Relaxed structures from a DFT study of interstitial C at the coincidence interface of B20 CoSi(001) with O-terminated α-quartz SiO2(0001)

They can include metastable forms and reference structures, such as a clean host or a free molecule. Learned potentials proposed many of the starting structures, and made any amorphous part.

A periodic cell (CCo81O84Si116, net moment 22.9 μB), relaxed in r2SCAN with the first 53 atoms held:
282
Lattice="8.7644 0 0 -4.3822 17.5288 0 0.4487 0.4788 22.386" pbc="T T T"
Si 4.961 2.106 0.055
Si 5.24 7.024 0.192
Co 1.742 8.999 0.379
Si 0.798 11.449 0.407
Si 0.875 2.585 0.453
Si -3.545 15.672 0.505
Si 0.904 15.664 0.513
Co 1.72 0.313 0.612
Co 6.08 4.742 0.554
Co 1.71 4.808 0.555
Si 0.775 6.864 0.585
Co 6.117 9.206 0.722
Co 1.696 13.531 0.729
Co 6.09 0.322 0.773
Co -2.66 13.545 0.801
Si -0.496 4.602 1.247
Si 8.269 0.207 1.279
Si -0.508 8.976 1.32
Si 3.877 13.313 1.329
Si 3.868 0.141 1.441
Co 3.057 2.437 1.383
Si 3.843 4.599 1.356
Co -1.408 6.84 1.446
Co 3.075 6.915 1.446
Si 3.875 9.056 1.356
Co -1.292 11.284 1.366
Si -0.504 13.457 1.439
Co 7.423 2.461 1.516
Co 2.893 11.208 1.535
Co -1.381 15.606 1.588
Co 3.031 15.618 1.562
Si 5.923 9.866 20.24
Si 1.779 1.91 20.289
Si 1.935 6.838 20.293
Si 1.665 12.05 20.29
Si -2.712 14.77 20.303
Si 1.408 17.558 20.334
Si 5.902 5.007 20.362
O 5.599 11.293 20.96
O 2.257 5.487 21.055
O 2.32 0.68 21.152
O 5.605 1.396 21.216
O 0.958 2.953 21.24
O -2.026 13.551 21.185
O 5.63 6.295 21.336
O 5.339 15.816 21.296
O 1.158 16.252 21.252
O 1.503 8 21.426
O 6.083 8.739 21.401
O 1.635 10.843 21.438
O 1.351 13.187 21.415
O 6.093 3.86 21.544
Si -2.283 12.115 22.076
Co 0.82 1.565 2.692
Co 5.189 1.573 2.744
Si 1.705 3.805 2.687
Si 6.037 3.772 2.679
Co 0.814 5.932 2.723
Co 5.175 5.913 2.714
Si 6.032 8.149 2.747
Si 1.688 8.173 2.707
Co 0.772 10.276 2.668
Co 5.179 10.332 2.794
Si -2.734 12.51 2.778
Si 1.657 12.557 2.798
Co 5.147 14.695 2.801
Si -2.721 16.943 2.775
Si 1.692 16.932 2.807
Co 0.792 14.711 2.853
Si 3.049 1.588 3.548
Si -1.331 5.962 3.531
Si 3.047 5.973 3.546
Si -1.365 10.345 3.539
Si 7.444 1.579 3.564
Co -0.421 3.713 3.63
Co 3.938 3.712 3.619
Co -0.436 8.111 3.636
Co 3.933 8.102 3.644
Si 3.037 10.341 3.585
Si -1.36 14.724 3.642
Si 3.036 14.733 3.635
Co -0.452 12.464 3.675
Co 3.913 12.479 3.713
Co -0.429 16.871 3.71
Co 3.949 16.88 3.687
Co 1.742 0.285 4.925
Co 6.134 0.288 4.941
Si 0.897 2.418 4.93
Si 5.244 2.404 4.946
Co 1.749 4.642 4.878
Co 6.137 4.621 4.851
Si 0.864 6.775 4.945
Si 5.244 6.762 4.944
Co 1.723 9.046 4.892
Co 6.093 9.015 4.906
Si 0.834 11.156 4.986
Si 5.246 11.165 4.998
Co -2.673 13.41 4.951
Co 1.728 13.391 4.96
Si -3.549 15.547 5.022
Si 0.857 15.556 5.064
Si -0.491 4.611 5.742
Si 3.882 4.589 5.748
Si 3.864 0.199 5.843
Si 8.243 0.203 5.838
Co 3.029 2.425 5.833
Co 7.377 2.465 5.809
Co -1.383 6.811 5.783
Co 3.003 6.823 5.802
Si -0.542 8.975 5.766
Si 3.86 8.957 5.783
Si -0.508 13.358 5.82
Si 3.86 13.376 5.839
Co -1.395 15.62 5.843
Co -1.387 11.214 5.861
Co 2.945 11.235 5.872
Co 2.976 15.633 5.886
Co 0.811 1.559 7.029
Co 5.228 1.492 7.076
Si 1.715 3.768 7.111
Co 0.84 5.906 7.088
Co 5.207 5.883 7.084
Si 6.058 8.126 7.117
Co 0.819 10.223 7.089
Co 5.139 10.278 7.115
Si 6.083 3.743 7.18
Si 1.698 8.11 7.161
Si -2.739 12.528 7.205
Co 0.801 14.69 7.199
Co 5.135 14.726 7.192
Si -2.687 16.928 7.193
Si 1.641 12.481 7.382
Si 1.692 16.936 7.39
Si -1.411 14.65 7.843
Co 3.946 3.723 7.945
Co -0.406 3.755 7.929
Si 3.048 5.949 7.936
Si 3.187 1.595 8.035
Si 7.373 1.583 7.966
Si 7.463 5.963 7.953
Co -0.448 8.077 7.955
Si 2.999 10.283 7.964
Si -1.254 10.391 8.04
Co 3.899 12.471 8.012
Si 2.944 14.667 7.953
Co 3.911 8.055 8.06
Co -0.537 12.568 8.053
Co -0.505 16.829 8.244
Co 3.976 16.995 8.17
Co 1.706 0.436 9.212
Co 6.135 9.036 9.18
Co 1.757 4.638 9.3
Co 6.194 4.634 9.268
Si 5.333 6.78 9.347
Co 1.746 8.916 9.378
Co -2.736 13.369 9.366
Si 0.888 2.53 9.455
Si 0.831 6.795 9.454
Co 0.666 11.095 9.509
Si 5.231 11.103 9.459
Co 1.75 15.955 9.505
Co 5.433 0.864 9.649
C 8.559 0.899 9.575
Co 1.876 13.326 9.614
Si -2.689 15.721 9.634
Co -0.308 14.581 9.798
Co 4 14.948 9.849
Si 4.057 4.724 9.918
Co 7.436 2.527 9.955
Si -0.519 9.07 10.028
Co 2.959 11.05 10.016
Co -1.317 6.947 10.144
Co 3.102 2.475 10.199
Si -0.47 4.688 10.199
Co 2.993 6.698 10.235
Si 4.024 9.028 10.16
Si -0.996 12.393 10.406
Si -0.855 17.603 10.502
Si 4.069 12.861 10.639
Si 3.044 17.386 10.561
Si 1.617 14.707 11.349
Si 5.72 2.221 11.374
Si 1.906 5.171 11.45
Si 1.636 10.03 11.467
O 4.045 8.05 11.582
O 0.227 4.95 11.919
O 4.297 2.886 11.973
O 7.109 6.759 12.021
O -1.272 12.095 12.013
O 0.153 14.893 12.122
O -1.143 17.097 12.064
O 3.609 17.467 12.105
O 0.19 9.963 12.292
O 4.338 12.765 12.267
O 2.581 14.69 12.668
O 6.55 2.001 12.794
O 2.542 4.585 12.829
O 2.535 9.708 12.818
Si -0.684 5.969 12.965
Si 3.651 8.584 13.092
Si -0.541 11.157 13.114
Si -0.468 16.043 13.101
Si 7.803 1.054 13.264
Si 3.659 3.543 13.343
Si 3.68 13.737 13.37
O 0.358 1.942 13.596
O 0.472 6.841 13.685
O 4.918 9.248 13.801
O 0.527 12.07 13.908
O 0.64 16.861 13.94
O 7.381 4.98 14.037
O 3.036 7.399 14.001
O 4.801 14.695 13.987
O 4.792 4.325 14.14
O -1.523 10.415 14.131
O -1.446 15.288 14.125
O 2.926 2.379 14.172
O 3.002 12.838 14.517
O 3.045 17.776 14.602
Si 1.461 2.036 14.795
Si 1.644 7.06 14.772
Si 6.055 9.631 14.869
Si -2.682 14.656 14.948
Si 6.153 4.546 14.988
Si 1.618 12.251 15.088
Si 1.673 17.135 15.155
O 1.536 0.595 15.496
O -2.412 13.143 15.473
O 1.85 5.716 15.627
O 6.571 8.266 15.569
O 6.506 3.152 15.715
O 1.226 8.281 15.738
O 1.952 10.826 15.75
O 1.109 3.191 15.87
O 2.037 15.735 15.858
O 5.865 5.731 16.044
O 5.496 10.653 15.99
O 5.45 0.713 16.173
O 1.037 13.291 16.186
O -3.004 15.564 16.229
Si 1.476 9.583 16.65
Si 5.866 12.098 16.623
Si 1.413 4.564 16.672
Si 6.105 7.191 16.689
Si -3.021 17.094 16.727
Si 5.938 2.118 16.834
Si 1.46 14.671 16.928
O 4.708 7.687 17.331
O 4.511 12.611 17.333
O 0.051 4.974 17.439
O 0.093 9.985 17.378
O 4.657 2.787 17.528
O 4.335 17.301 17.488
O 0.145 15.323 17.58
O 2.635 4.434 17.713
O 2.627 9.291 17.733
O -1.693 11.93 17.7
O -1.727 17.281 17.669
O 7.256 7.078 17.818
O 7.137 1.871 17.882
O 2.616 14.357 18.013
Si 3.816 8.463 18.428
Si -0.634 10.954 18.439
Si -0.543 5.996 18.548
Si -0.681 16.376 18.495
Si 8.148 0.82 18.589
Si 3.747 3.627 18.559
Si 3.779 13.371 18.551
O 0.686 1.57 19.137
O 0.34 17.448 19.135
O 4.741 9.527 19.221
O 0.468 11.85 19.224
O 4.724 4.67 19.34
O 0.667 6.764 19.267
O 4.91 14.192 19.334
O 3.205 7.41 19.467
O -1.425 10.008 19.485
O 3.056 12.274 19.517
O -1.5 15.449 19.519
O 3.046 2.642 19.593
O 7.308 5.168 19.604
O 2.913 17.571 19.724

A periodic cell (CCo81O84Si116, net moment 21.9 μB), relaxed in r2SCAN with the first 53 atoms held:
282
Lattice="8.7644 0 0 -4.3822 17.5288 0 0.4487 0.4788 22.386" pbc="T T T"
Si 4.961 2.106 0.055
Si 5.24 7.024 0.192
Co 1.742 8.999 0.379
Si 0.798 11.449 0.407
Si 0.875 2.585 0.453
Si -3.545 15.672 0.505
Si 0.904 15.664 0.513
Co 1.72 0.313 0.612
Co 6.08 4.742 0.554
Co 1.71 4.808 0.555
Si 0.775 6.864 0.585
Co 6.117 9.206 0.722
Co 1.696 13.531 0.729
Co 6.09 0.322 0.773
Co -2.66 13.545 0.801
Si -0.496 4.602 1.247
Si 8.269 0.207 1.279
Si -0.508 8.976 1.32
Si 3.877 13.313 1.329
Si 3.868 0.141 1.441
Co 3.057 2.437 1.383
Si 3.843 4.599 1.356
Co -1.408 6.84 1.446
Co 3.075 6.915 1.446
Si 3.875 9.056 1.356
Co -1.292 11.284 1.366
Si -0.504 13.457 1.439
Co 7.423 2.461 1.516
Co 2.893 11.208 1.535
Co -1.381 15.606 1.588
Co 3.031 15.618 1.562
Si 5.923 9.866 20.24
Si 1.779 1.91 20.289
Si 1.935 6.838 20.293
Si 1.665 12.05 20.29
Si -2.712 14.77 20.303
Si 1.408 17.558 20.334
Si 5.902 5.007 20.362
O 5.599 11.293 20.96
O 2.257 5.487 21.055
O 2.32 0.68 21.152
O 5.605 1.396 21.216
O 0.958 2.953 21.24
O -2.026 13.551 21.185
O 5.63 6.295 21.336
O 5.339 15.816 21.296
O 1.158 16.252 21.252
O 1.503 8 21.426
O 6.083 8.739 21.401
O 1.635 10.843 21.438
O 1.351 13.187 21.415
O 6.093 3.86 21.544
Si -2.283 12.115 22.076
Co 0.813 1.561 2.695
Co 5.18 1.574 2.745
Si 1.701 3.8 2.688
Si 6.03 3.774 2.673
Co 0.805 5.928 2.729
Co 5.168 5.92 2.709
Si 1.687 8.175 2.707
Si 6.026 8.153 2.744
Co 0.768 10.275 2.673
Co 5.174 10.336 2.796
Si -2.738 12.514 2.778
Si 1.655 12.558 2.798
Co 5.144 14.701 2.803
Si -2.726 16.943 2.783
Si 1.683 16.928 2.8
Co 0.786 14.709 2.853
Si -1.338 5.964 3.531
Si 3.042 5.974 3.549
Si -1.369 10.354 3.54
Si 3.033 1.59 3.554
Si 7.436 1.587 3.565
Co -0.42 3.714 3.634
Co 3.93 3.716 3.611
Co -0.44 8.111 3.638
Co 3.926 8.108 3.646
Si 3.032 10.346 3.587
Si -1.362 14.731 3.647
Si 3.03 14.732 3.63
Co -0.451 12.469 3.68
Co 3.902 12.483 3.717
Co -0.436 16.877 3.704
Co 3.929 16.878 3.705
Co 6.125 4.633 4.839
Co 1.719 0.278 4.928
Co 6.134 0.28 4.923
Si 5.232 2.409 4.934
Co 1.731 4.639 4.875
Si 5.236 6.771 4.937
Co 6.092 9.022 4.901
Co 1.716 9.051 4.894
Co -2.675 13.417 4.948
Si 0.865 2.4 4.964
Si 0.856 6.774 4.952
Si 0.829 11.16 4.992
Si 5.241 11.173 5
Co 1.729 13.405 4.973
Si -3.544 15.56 5.027
Si 0.841 15.564 5.054
Si 3.862 4.591 5.745
Si 3.837 0.212 5.827
Co 3.001 2.444 5.815
Co 7.359 2.457 5.793
Si -0.503 4.608 5.75
Co -1.388 6.826 5.777
Co 2.988 6.829 5.804
Si -0.545 8.986 5.77
Si 3.852 8.961 5.787
Si -0.523 13.366 5.822
Si 3.86 13.378 5.847
Si 8.244 0.22 5.858
Co -1.392 11.222 5.861
Co 2.94 11.242 5.874
Co -1.404 15.639 5.864
Co 2.956 15.644 5.876
Co 5.196 1.5 7.034
Co 0.773 1.555 7.116
Si 1.676 3.739 7.139
Si 6.098 3.778 7.112
Co 0.835 5.901 7.096
Co 5.188 5.907 7.056
Si 6.048 8.138 7.118
Co 0.816 10.235 7.097
Co 5.131 10.287 7.115
Si 1.69 8.115 7.171
Si -2.737 12.541 7.208
Co 0.81 14.687 7.179
Co 5.133 14.727 7.182
Si -2.739 16.943 7.246
Si 1.651 12.489 7.4
Si 1.693 16.984 7.36
Co 3.977 3.694 7.942
Co -0.451 3.763 7.95
Si 3.039 5.939 7.94
Si 7.464 5.979 7.938
Si -1.403 14.669 7.855
Si 3.098 1.577 7.983
Si 7.385 1.573 8.014
Co -0.457 8.092 7.955
Si 2.992 10.291 7.968
Si -1.261 10.404 8.041
Co 3.908 12.476 8.017
Si 2.962 14.731 7.977
Co 3.896 8.066 8.068
Co -0.54 12.587 8.054
Co -0.471 16.843 8.241
Co 3.895 16.966 8.166
Co 6.117 4.691 9.207
Co 6.12 9.055 9.183
Co 1.73 0.452 9.274
Co 1.732 4.607 9.307
Si 5.305 6.805 9.339
Si 0.816 6.787 9.449
Co 1.731 8.93 9.387
Co -2.743 13.406 9.366
C 5.204 2.981 9.52
Co 0.643 11.132 9.521
Si 5.221 11.127 9.469
Co 1.751 16.082 9.489
Co 5.353 1.048 9.645
Si 0.721 2.454 9.612
Co 1.92 13.417 9.574
Si -2.634 15.765 9.638
Co -0.265 14.576 9.799
Co 4.028 15.067 9.878
Co 7.155 2.69 9.974
Si 4.019 4.737 9.96
Si -0.527 9.079 10.028
Co 2.938 11.086 10.009
Co 3.347 2.545 10.073
Co -1.334 6.952 10.133
Si 7.57 0.259 10.237
Si -0.507 4.677 10.207
Co 2.966 6.696 10.248
Si 4.003 9.05 10.163
Si -1.038 12.403 10.418
Si -0.847 17.654 10.529
Si 4.046 12.933 10.606
Si 1.679 14.811 11.321
Si 1.889 5.124 11.46
Si 1.614 10.044 11.465
Si 5.807 2.108 11.585
O 4.023 8.068 11.582
O 3.813 17.657 11.789
O 0.22 4.965 11.938
O 7.098 6.768 12.007
O -1.302 12.111 12.026
O 4.374 2.761 12.134
O 0.185 14.905 12.072
O -1.102 17.122 12.085
O 4.291 12.778 12.234
O 0.169 9.979 12.291
O 2.617 14.767 12.66
O 2.553 4.507 12.809
O 2.52 9.728 12.813
O 6.543 1.77 13.003
Si -0.697 5.987 12.965
Si 3.628 8.596 13.095
Si -0.564 11.168 13.119
Si -0.436 16.029 13.088
Si 7.935 0.926 13.179
Si 3.676 3.506 13.402
Si 3.674 13.758 13.355
O 0.4 1.894 13.608
O 0.444 6.865 13.699
O 4.893 9.247 13.818
O 0.503 12.075 13.92
O 0.69 16.798 13.938
O 7.354 5.005 14.029
O 3.009 7.403 13.991
O 4.829 14.668 13.974
O -1.548 10.42 14.125
O -1.423 15.261 14.097
O 4.769 4.354 14.196
O 2.94 2.39 14.287
O 3.234 17.437 14.393
O 2.973 12.862 14.491
Si 1.459 2.029 14.837
Si 1.627 7.059 14.778
Si 6.038 9.639 14.875
Si -2.656 14.641 14.935
Si 6.147 4.577 15.008
Si 1.611 12.247 15.085
Si 1.815 17.05 15.071
O 1.529 0.592 15.539
O -2.393 13.132 15.475
O 1.836 5.704 15.614
O 6.575 8.284 15.578
O 6.545 3.206 15.748
O 1.963 10.814 15.726
O 1.227 8.272 15.761
O 1.049 3.187 15.885
O 2.082 15.673 15.858
O 5.685 0.709 16.049
O 5.484 10.66 16
O 5.87 5.759 16.066
O 1.04 13.26 16.213
O -2.98 15.551 16.216
Si 1.477 9.59 16.649
Si 5.862 12.103 16.628
Si 1.417 4.553 16.671
Si 6.111 7.215 16.704
Si -3.019 17.07 16.743
Si 6.004 2.108 16.808
Si 1.464 14.649 16.937
O 4.712 7.712 17.338
O 4.504 12.627 17.326
O 0.092 10.007 17.366
O 4.677 2.688 17.514
O 0.079 4.985 17.468
O 4.334 17.263 17.507
O 0.148 15.321 17.567
O 2.68 4.39 17.662
O 2.62 9.306 17.745
O -1.707 11.935 17.716
O -1.726 17.265 17.683
O 7.265 7.096 17.829
O 7.174 1.875 17.89
O 2.599 14.348 18.049
Si 3.81 8.474 18.434
Si -0.637 10.96 18.44
Si 3.778 3.576 18.526
Si -0.673 16.362 18.498
Si 8.158 0.803 18.597
Si -0.538 6.008 18.558
Si 3.776 13.367 18.56
O 0.698 1.552 19.137
O 0.35 17.439 19.127
O 4.731 9.536 19.232
O 0.464 11.852 19.229
O 4.755 4.626 19.313
O 0.667 6.784 19.274
O 4.91 14.19 19.336
O 3.206 7.408 19.465
O -1.426 10.004 19.481
O 3.062 12.261 19.524
O -1.488 15.436 19.524
O 3.046 2.635 19.582
O 7.314 5.185 19.616
O 2.917 17.57 19.735

A periodic cell (CCo81O84Si116, net moment 22.1 μB), relaxed in r2SCAN with the first 53 atoms held:
282
Lattice="8.7644 0 0 -4.3822 17.5288 0 0.4487 0.4788 22.386" pbc="T T T"
Si 4.961 2.106 0.055
Si 5.24 7.024 0.192
Co 1.742 8.999 0.379
Si 0.798 11.449 0.407
Si 0.875 2.585 0.453
Si -3.545 15.672 0.505
Si 0.904 15.664 0.513
Co 1.72 0.313 0.612
Co 6.08 4.742 0.554
Co 1.71 4.808 0.555
Si 0.775 6.864 0.585
Co 6.117 9.206 0.722
Co 1.696 13.531 0.729
Co 6.09 0.322 0.773
Co -2.66 13.545 0.801
Si -0.496 4.602 1.247
Si 8.269 0.207 1.279
Si -0.508 8.976 1.32
Si 3.877 13.313 1.329
Si 3.868 0.141 1.441
Co 3.057 2.437 1.383
Si 3.843 4.599 1.356
Co -1.408 6.84 1.446
Co 3.075 6.915 1.446
Si 3.875 9.056 1.356
Co -1.292 11.284 1.366
Si -0.504 13.457 1.439
Co 7.423 2.461 1.516
Co 2.893 11.208 1.535
Co -1.381 15.606 1.588
Co 3.031 15.618 1.562
Si 5.923 9.866 20.24
Si 1.779 1.91 20.289
Si 1.935 6.838 20.293
Si 1.665 12.05 20.29
Si -2.712 14.77 20.303
Si 1.408 17.558 20.334
Si 5.902 5.007 20.362
O 5.599 11.293 20.96
O 2.257 5.487 21.055
O 2.32 0.68 21.152
O 5.605 1.396 21.216
O 0.958 2.953 21.24
O -2.026 13.551 21.185
O 5.63 6.295 21.336
O 5.339 15.816 21.296
O 1.158 16.252 21.252
O 1.503 8 21.426
O 6.083 8.739 21.401
O 1.635 10.843 21.438
O 1.351 13.187 21.415
O 6.093 3.86 21.544
Si -2.283 12.115 22.076
Co 0.817 1.562 2.696
Si 1.705 3.798 2.693
Si 6.037 3.772 2.683
Co 0.811 5.923 2.728
Co 5.173 5.912 2.715
Si 6.03 8.146 2.746
Si 1.687 8.169 2.707
Co 0.772 10.273 2.666
Co 5.188 1.574 2.75
Co 5.178 10.329 2.791
Si -2.738 12.507 2.772
Si 1.658 12.554 2.793
Co 0.79 14.706 2.846
Co 5.151 14.702 2.793
Si -2.718 16.946 2.778
Si 1.687 16.93 2.801
Si -1.333 5.957 3.533
Si -1.365 10.339 3.535
Si 3.045 1.592 3.556
Si 7.44 1.589 3.571
Co -0.418 3.708 3.642
Co 3.939 3.711 3.623
Si 3.046 5.968 3.551
Co -0.435 8.104 3.633
Co 3.931 8.098 3.645
Si 3.035 10.335 3.583
Si -1.359 14.725 3.638
Si 3.04 14.722 3.617
Co -0.443 12.459 3.674
Co 3.903 12.47 3.706
Co -0.429 16.878 3.704
Co 3.94 16.878 3.696
Co 1.738 0.283 4.924
Co 6.136 0.278 4.93
Co 1.745 4.631 4.884
Co 6.137 4.625 4.855
Si 0.862 6.764 4.946
Si 5.243 6.759 4.946
Co 1.723 9.038 4.891
Co 6.091 9.009 4.903
Co -2.664 13.398 4.937
Si 0.879 2.404 4.972
Si 5.248 2.408 4.961
Si 0.836 11.144 4.984
Si 5.245 11.158 4.989
Co 1.736 13.403 4.962
Si -3.53 15.548 5.007
Si 0.845 15.556 5.038
Si 3.864 0.211 5.843
Si 8.256 0.219 5.824
Co 3.03 2.432 5.83
Co 7.368 2.456 5.815
Si -0.501 4.596 5.76
Si 3.878 4.583 5.758
Co -1.379 6.81 5.788
Co 2.994 6.819 5.808
Si -0.541 8.97 5.763
Si 3.858 8.952 5.783
Co -1.385 11.197 5.844
Si -0.517 13.342 5.809
Si 3.874 13.35 5.827
Co -1.387 15.625 5.839
Co 2.942 11.232 5.871
Co 2.962 15.619 5.851
Co 0.792 1.541 7.102
Co 5.234 1.498 7.088
Si 1.701 3.734 7.139
Co 0.834 5.892 7.094
Co 5.2 5.883 7.075
Si 6.053 8.127 7.117
Co 0.819 10.221 7.088
Co 5.138 10.279 7.11
Co 5.161 14.687 7.149
Si 6.103 3.719 7.219
Si 1.696 8.111 7.165
Si -2.724 12.51 7.195
Co 0.811 14.672 7.16
Si -2.684 16.937 7.195
Si 1.646 12.457 7.413
Si 1.679 16.933 7.356
Si -1.393 14.634 7.822
Si 3.045 5.942 7.944
Si 7.463 5.979 7.949
Si 2.941 14.643 7.913
Si 7.432 1.498 8.018
Si 3.169 1.603 8.014
Co 3.95 3.727 7.959
Co -0.407 3.777 7.968
Co -0.45 8.084 7.955
Si 3.002 10.281 7.966
Si -1.252 10.394 8.039
Co 3.92 12.466 8.021
Co -0.543 12.556 8.026
Co 3.903 16.833 8.009
Co 3.903 8.061 8.058
Co -0.469 16.803 8.231
Co 6.133 9.045 9.18
Co 1.782 0.409 9.272
Co 1.725 4.63 9.294
Co 6.177 4.705 9.255
Si 5.316 6.809 9.347
Co 1.746 8.921 9.379
Co -2.725 13.361 9.356
Si 0.745 2.433 9.549
Si 0.823 6.801 9.458
Co 0.679 11.112 9.509
Si 5.24 11.107 9.476
Co 1.727 15.953 9.49
Co 1.926 13.351 9.615
Co 5.626 0.797 9.708
Si -2.583 15.694 9.667
Co -0.319 14.575 9.811
Co 4.058 14.969 9.759
C 4.641 16.845 9.811
Co 7.22 2.681 9.88
Si 4.044 4.731 9.931
Si -0.516 9.09 10.029
Co 2.964 11.062 10.018
Co -1.323 6.973 10.148
Co 3.095 2.497 10.196
Si -0.483 4.719 10.214
Co 2.979 6.698 10.233
Si 4.019 9.033 10.162
Si -0.986 12.388 10.401
Si -0.742 17.651 10.505
Si 4.069 12.88 10.637
Si 3.16 17.493 10.613
Si 1.654 14.735 11.346
Si 1.895 5.146 11.44
Si 5.756 2.238 11.456
Si 1.645 10.036 11.467
O 4.04 8.055 11.583
O 0.214 4.96 11.925
O 4.275 2.86 11.977
O 7.108 6.777 12.025
O -1.269 12.093 12.008
O -1.097 17.102 12.044
O 0.179 14.895 12.109
O 3.615 17.649 12.177
O 0.191 9.963 12.28
O 4.362 12.812 12.26
O 2.604 14.732 12.674
O 2.533 4.58 12.825
O 2.535 9.713 12.823
O 6.467 2.057 12.939
Si -0.69 5.981 12.973
Si 3.651 8.588 13.095
Si -0.539 11.155 13.109
Si -0.441 16.046 13.091
Si 3.652 3.54 13.344
Si 7.768 1.167 13.371
Si 3.692 13.766 13.372
O 0.311 2.063 13.703
O 0.468 6.848 13.696
O 4.917 9.251 13.804
O 0.532 12.065 13.905
O 0.662 16.856 13.945
O 7.369 4.995 14.043
O 3.036 7.401 14
O 4.807 14.716 14.008
O 4.783 4.336 14.134
O -1.519 10.411 14.124
O -1.435 15.291 14.104
O 2.918 2.394 14.197
O 3.003 12.848 14.499
O 3.045 17.815 14.673
Si 1.465 2.069 14.85
Si 1.645 7.067 14.776
Si 6.057 9.636 14.869
Si -2.662 14.668 14.949
Si 6.139 4.555 14.99
Si 1.624 12.26 15.081
Si 1.667 17.151 15.179
O 1.533 0.605 15.502
O -2.399 13.153 15.474
O 1.855 5.726 15.634
O 6.57 8.272 15.574
O 6.495 3.164 15.726
O 1.234 8.295 15.738
O 1.962 10.842 15.755
O 2.04 15.753 15.881
O 1.154 3.192 15.963
O 5.853 5.74 16.047
O 5.502 10.666 15.986
O 5.41 0.725 16.182
O 1.039 13.305 16.173
O -2.971 15.575 16.234
Si 5.869 12.11 16.621
Si 1.424 4.598 16.707
Si 6.093 7.199 16.692
Si 1.477 9.598 16.651
Si -3.017 17.104 16.734
Si 5.917 2.127 16.839
Si 1.456 14.677 16.933
O 4.692 7.7 17.321
O 4.511 12.622 17.327
O 0.045 5.009 17.441
O 0.088 9.998 17.368
O 4.637 2.811 17.523
O 4.336 17.301 17.493
O 0.136 15.324 17.58
O 2.617 9.304 17.746
O -1.697 11.939 17.705
O -1.729 17.297 17.683
O 2.635 4.499 17.763
O 7.233 7.092 17.834
O 7.119 1.864 17.883
O 2.607 14.354 18.022
Si 3.808 8.47 18.429
Si -0.637 10.96 18.438
Si -0.684 16.38 18.497
Si 8.142 0.822 18.589
Si 3.739 3.644 18.569
Si -0.554 6.016 18.556
Si 3.777 13.371 18.552
O 0.678 1.576 19.14
O 0.342 17.449 19.135
O 4.74 9.527 19.223
O 0.467 11.851 19.225
O 4.725 4.675 19.347
O 0.658 6.779 19.276
O 4.908 14.192 19.336
O 3.203 7.411 19.465
O -1.426 10.01 19.483
O 3.057 12.271 19.517
O -1.501 15.451 19.52
O 3.042 2.644 19.591
O 7.309 5.171 19.608
O 2.914 17.57 19.727
